Relaxed structures: Fm-3m NiSi2(110) on C2/c V2Se9(110)

6 cells of NiSi2(110) on 2 of V2Se9(110), with [001] along [1-12]; the film is strained by +4.9% and +3.7% in the plane and −2.8% along its normal. The learned potential PET-MAD placed the film on the substrate, for up to three pairs of terminations. DFT then relaxed up to 6 Å on each side of the interface, with the rest of the substrate held and the rest of the film rigid, and the same atoms of each slab alone.

The interface (42 Ni, 108 Se, 84 Si and 24 V atoms), relaxed in r2SCAN+rVV10:
258
Lattice="7.5949 8.178 0 -8.7046 8.178 0 0 0 50.4" pbc="T T F"
Se -3.139 5.797 6.963
Se 5.01 5.797 6.963
Se -5.596 11.335 7.805
Se 2.554 11.335 7.805
Se -1.121 5.812 8.069
Se -1.676 13.99 8.069
V -2.721 4.095 8.627
V -3.276 12.273 8.627
Se -3.16 9.854 8.959
Se 4.99 9.854 8.959
Se 1.713 4.207 9.379
Se 1.159 12.385 9.379
Se -5.512 7.87 9.543
Se 2.638 7.87 9.543
Se -7.526 8.987 9.515
Se 0.623 8.987 9.515
Se -0.784 3.017 9.771
Se -1.339 11.195 9.771
V -5.54 10.364 10.148
V 2.61 10.364 10.148
Se -3.737 4.621 10.582
Se -4.292 12.799 10.582
Se 0.354 6.111 11.64
Se -2.001 7.09 11.649
Se 6.149 7.09 11.649
Se -0.201 14.289 11.64
V -6.565 8.382 11.758
V 1.585 8.382 11.758
Se -4.455 9.686 12.297
Se 3.694 9.686 12.297
Se 2.251 2.63 12.451
Se 1.696 10.808 12.451
Se -0.31 0.729 12.602
Se -5.359 6.322 12.608
Se 2.791 6.322 12.608
Se -0.865 8.907 12.602
Se -1.84 4.296 13.773
Se -2.394 12.474 13.773
V -0.838 6.608 13.876
V -1.393 14.786 13.876
Se -6.539 7.539 14.241
Se 1.61 7.539 14.241
Se 0.135 4.526 14.924
Se -0.419 12.704 14.924
Se -2.91 7.455 15.02
Se 5.24 7.455 15.02
Se -4.385 4.442 15.703
Se 3.765 4.442 15.703
V -1.936 5.373 16.068
V -2.491 13.551 16.068
Se -0.934 7.684 16.171
Se -1.489 15.862 16.171
Se -1.91 3.074 17.341
Se -5.565 5.659 17.335
Se 2.585 5.659 17.335
Se -2.465 11.252 17.341
Se -5.009 9.326 17.542
Se 3.14 9.326 17.542
Se 1.72 2.322 17.563
Se 1.165 10.5 17.563
Se -0.729 4.897 18.248
V -4.913 11.777 18.193
V 3.237 11.777 18.193
Se -1.284 13.075 18.248
Se -3.147 5.891 18.303
Se 5.003 5.891 18.303
Se -7.222 7.548 19.687
Se 0.928 7.548 19.687
Se -1.49 8.542 19.743
Se 6.659 8.542 19.743
V -6.011 9.84 19.798
V 2.139 9.84 19.798
Se 2.79 4.113 20.448
Se -3.939 11.117 20.428
Se 4.21 11.117 20.428
Se 2.235 12.291 20.448
Se 0.245 2.187 20.649
Se -0.31 10.365 20.649
Se -4.804 7.78 20.655
Se 3.346 7.78 20.655
Se -1.285 5.755 21.819
Se -1.84 13.933 21.819
V -8.433 8.066 21.923
V -0.283 8.066 21.923
Se -5.985 8.997 22.288
Se 2.165 8.997 22.288
Se 0.69 5.984 22.971
Se 0.136 14.162 22.971
Se -2.355 8.914 23.067
Se 5.795 8.914 23.067
Se -3.83 5.9 23.75
Se 4.32 5.9 23.75
V -1.381 6.832 24.115
V -1.936 15.01 24.115
Se 0.175 0.965 24.218
Se -0.38 9.143 24.218
Se 3.183 7.209 25.328
Se -1.386 4.504 25.36
Se -4.952 7.184 25.384
Se -1.934 12.696 25.397
Se 2.162 3.864 25.548
Se -4.594 10.827 25.547
Se 3.488 10.842 25.553
Se 1.577 12.106 25.657
V -3.827 5.077 26.227
V 4.32 5.086 26.162
Se -0.175 6.289 26.3
Se -2.548 7.329 26.346
Se 5.574 7.35 26.32
Se -0.743 14.521 26.3
V -5.582 11.376 27.781
V 2.551 11.36 27.842
Se -6.67 9.039 27.913
Se 1.291 9.075 28.02
Se -0.769 1.948 28.209
Se 3.203 5.673 28.23
Se -2.864 4.235 28.437
Se 3.595 9.093 28.36
Se -4.394 9.23 28.444
Se -1.378 10.622 28.399
Se -4.712 5.634 28.495
Se -3.562 12.613 28.536
Se 0.681 3.686 28.776
Se 0.279 12.246 28.81
V 0.255 10.135 30.114
V 0.585 1.508 30.251
Se -1.324 8.162 30.384
Se 5.921 8.243 30.632
Se 2.696 10.745 30.61
Se -5.817 10.787 30.564
Se -7.225 7.315 30.697
Se 1.747 6.133 30.912
Si -0.68 2.931 32.176
Si -2.664 12.498 32.292
Si -3.614 5.702 32.428
Ni 5.508 6.63 32.501
Si 3.108 7.045 32.531
Si -1.852 7.54 32.527
Si 4.816 8.913 32.515
Si 0.191 9.829 32.547
Si -4.717 10.207 32.511
Si -0.907 14.361 32.482
Ni 1.586 2.516 32.557
Si 0.961 4.804 32.609
Ni -1.337 5.205 32.619
Si -6.476 8.418 32.622
Ni 2.541 9.344 32.574
Si 1.867 11.729 32.554
Ni -0.387 12.098 32.603
Ni -4.166 7.974 32.692
Ni -1.758 1.916 34.204
Si 4.485 5.546 34.208
Ni -3.738 11.394 34.237
Si 0.556 1.515 34.281
Si 2.632 3.602 34.271
Si -2.37 4.214 34.297
Ni -4.699 4.621 34.322
Ni 2.12 5.919 34.347
Si -0.249 6.339 34.256
Si -5.218 6.89 34.334
Ni -7.593 7.371 34.336
Si 6.368 7.743 34.279
Si 1.556 8.25 34.281
Ni -0.778 8.666 34.286
Si -3.094 9.074 34.309
Si 3.467 10.496 34.299
Si -1.402 11.024 34.283
Si 0.551 13.234 34.311
Ni 1.602 2.558 36.129
Si -0.769 2.932 36.084
Si 1.085 4.89 36.134
Ni -1.283 5.286 36.107
Si -3.651 5.668 36.125
Ni 5.409 6.638 36.116
Si 3.061 7.023 36.132
Si -1.807 7.625 36.116
Ni -4.18 8.019 36.125
Si -6.56 8.406 36.127
Si 4.896 9.001 36.088
Ni 2.526 9.362 36.128
Si 0.152 9.75 36.114
Si -4.736 10.37 36.099
Si 1.96 11.699 36.134
Ni -0.406 12.097 36.135
Si -2.769 12.469 36.094
Si -0.946 14.447 36.135
Si 0.624 1.495 37.959
Ni -1.741 1.879 37.958
Si 2.593 3.624 37.959
Si -2.278 4.221 37.959
Ni -4.643 4.605 37.958
Si 4.421 5.584 37.959
Ni 2.057 5.968 37.958
Si -0.309 6.35 37.959
Si -5.179 6.947 37.959
Ni -7.544 7.331 37.958
Si 6.39 7.713 37.959
Si 1.52 8.31 37.959
Ni -0.845 8.694 37.958
Si -3.21 9.076 37.959
Si 3.489 10.439 37.959
Si -1.382 11.036 37.959
Ni -3.747 11.42 37.958
Si 0.587 13.165 37.959
Ni 1.609 2.561 39.788
Si -0.74 2.962 39.772
Si 1.055 4.882 39.773
Ni -1.292 5.287 39.788
Si -3.642 5.688 39.772
Ni 5.407 6.65 39.788
Si 3.057 7.051 39.772
Si -1.846 7.607 39.773
Ni -4.194 8.013 39.788
Si -6.543 8.414 39.772
Si 4.853 8.97 39.773
Ni 2.505 9.376 39.788
Si 0.156 9.777 39.772
Si -4.748 10.334 39.773
Si 1.951 11.696 39.773
Ni -0.396 12.102 39.788
Si -2.746 12.503 39.772
Si -0.95 14.422 39.773
Ni -1.742 1.88 41.506
Ni -4.644 4.606 41.506
Ni 2.055 5.969 41.506
Ni -7.545 7.332 41.506
Ni -0.846 8.695 41.506
Ni -3.748 11.421 41.506
Si 0.608 1.477 41.648
Si -2.293 4.203 41.648
Si 4.406 5.566 41.648
Si -5.195 6.929 41.648
Si 1.504 8.292 41.648
Si -1.397 11.018 41.648
Si 2.607 3.643 41.652
Si -0.294 6.369 41.652
Si 6.405 7.732 41.652
Si -3.196 9.095 41.652
Si 3.503 10.458 41.652
Si 0.602 13.184 41.652
Ni 1.605 2.561 43.348
Ni -1.297 5.287 43.348
Ni 5.403 6.65 43.348
Ni -4.198 8.013 43.348
Ni 2.501 9.376 43.348
Ni -0.401 12.102 43.348
Si -0.807 2.887 43.481
Si 1.118 4.956 43.48
Si -3.709 5.613 43.481
Si 2.991 6.976 43.481
Si -1.784 7.682 43.48
Si -6.61 8.339 43.481
Si 4.915 9.045 43.48
Si 0.089 9.702 43.481
Si -4.685 10.408 43.48
Si 2.014 11.771 43.48
Si -2.813 12.428 43.481
Si -0.888 14.497 43.48

The strained slab of Fm-3m NiSi2(110) alone (42 Ni and 84 Si atoms), relaxed in r2SCAN+rVV10:
126
Lattice="7.5949 8.178 0 -8.7046 8.178 0 0 0 25.6" pbc="T T F"
Si -0.682 3.003 7.235
Si -3.583 5.728 7.235
Si -6.485 8.454 7.235
Si 4.809 8.897 7.235
Si 1.908 11.624 7.235
Si -0.994 14.35 7.235
Si 1.161 4.978 7.29
Si 2.967 6.922 7.289
Si -1.741 7.704 7.29
Si 0.066 9.648 7.289
Si -4.642 10.43 7.29
Si -2.836 12.374 7.289
Ni 1.691 2.629 7.394
Ni -1.211 5.355 7.394
Ni 5.338 6.545 7.393
Ni -4.112 8.081 7.394
Ni 2.437 9.271 7.393
Ni -0.465 11.997 7.393
Si 0.63 1.475 9.029
Si -2.272 4.201 9.029
Si -5.174 6.927 9.029
Si 6.4 7.7 9.029
Si 3.498 10.426 9.029
Si 0.597 13.152 9.029
Ni -1.734 1.861 9.129
Si 2.625 3.637 9.133
Ni -4.635 4.587 9.129
Si 4.405 5.537 9.133
Si -0.276 6.363 9.133
Ni -7.537 7.313 9.129
Si 1.503 8.263 9.133
Si -3.178 9.089 9.133
Si -1.399 10.989 9.133
Ni 2.064 5.95 9.28
Ni -0.837 8.676 9.28
Ni -3.739 11.402 9.28
Si -0.771 2.902 10.931
Si -3.673 5.628 10.931
Si -6.574 8.354 10.931
Si 4.9 8.998 10.931
Si 1.999 11.724 10.931
Si -0.903 14.45 10.931
Ni 1.599 2.523 10.961
Si 1.054 4.855 10.988
Ni -1.302 5.249 10.961
Ni 5.431 6.651 10.961
Si 3.075 7.046 10.987
Si -1.848 7.581 10.988
Ni -4.204 7.975 10.961
Ni 2.529 9.377 10.96
Si 0.173 9.772 10.987
Si -4.749 10.307 10.988
Ni -0.372 12.103 10.961
Si -2.728 12.497 10.987
Si 0.632 1.478 12.803
Ni -1.733 1.862 12.802
Si 2.601 3.607 12.803
Si -2.27 4.204 12.803
Ni -4.635 4.588 12.802
Si 4.429 5.567 12.803
Ni 2.064 5.951 12.802
Si -0.301 6.333 12.803
Si -5.171 6.93 12.803
Ni -7.536 7.314 12.802
Si 6.398 7.696 12.803
Si 1.528 8.293 12.803
Ni -0.837 8.677 12.802
Si -3.203 9.059 12.803
Si 3.496 10.422 12.803
Si -1.374 11.019 12.803
Ni -3.739 11.403 12.802
Si 0.595 13.148 12.803
Ni 1.617 2.544 14.632
Si -0.732 2.945 14.616
Si 1.063 4.864 14.617
Ni -1.285 5.27 14.632
Si -3.634 5.671 14.616
Ni 5.414 6.633 14.632
Si 3.065 7.034 14.616
Si -1.838 7.59 14.617
Ni -4.186 7.996 14.632
Si -6.536 8.397 14.616
Si 4.861 8.953 14.617
Ni 2.513 9.359 14.632
Si 0.163 9.76 14.616
Si -4.74 10.316 14.617
Si 1.959 11.679 14.617
Ni -0.389 12.085 14.632
Si -2.738 12.486 14.616
Si -0.943 14.405 14.617
Ni -1.735 1.863 16.35
Ni -4.636 4.589 16.35
Ni 2.063 5.952 16.35
Ni -7.538 7.315 16.35
Ni -0.838 8.678 16.35
Ni -3.74 11.404 16.35
Si 0.616 1.459 16.492
Si 2.615 3.626 16.496
Si -2.286 4.186 16.492
Si 4.413 5.548 16.492
Si -0.286 6.352 16.496
Si -5.187 6.911 16.492
Si 6.413 7.715 16.496
Si 1.512 8.274 16.492
Si -3.188 9.078 16.496
Si 3.511 10.441 16.496
Si -1.39 11 16.492
Si 0.609 13.167 16.496
Ni 1.613 2.544 18.192
Ni -1.289 5.27 18.192
Ni 5.41 6.633 18.192
Ni -4.19 7.996 18.192
Ni 2.509 9.359 18.192
Ni -0.393 12.085 18.192
Si -0.799 2.87 18.325
Si 1.126 4.938 18.324
Si -3.701 5.596 18.325
Si 2.998 6.959 18.325
Si -1.776 7.664 18.324
Si -6.602 8.322 18.325
Si 4.923 9.027 18.324
Si 0.097 9.685 18.325
Si -4.678 10.39 18.324
Si 2.021 11.753 18.324
Si -2.805 12.411 18.325
Si -0.88 14.479 18.324
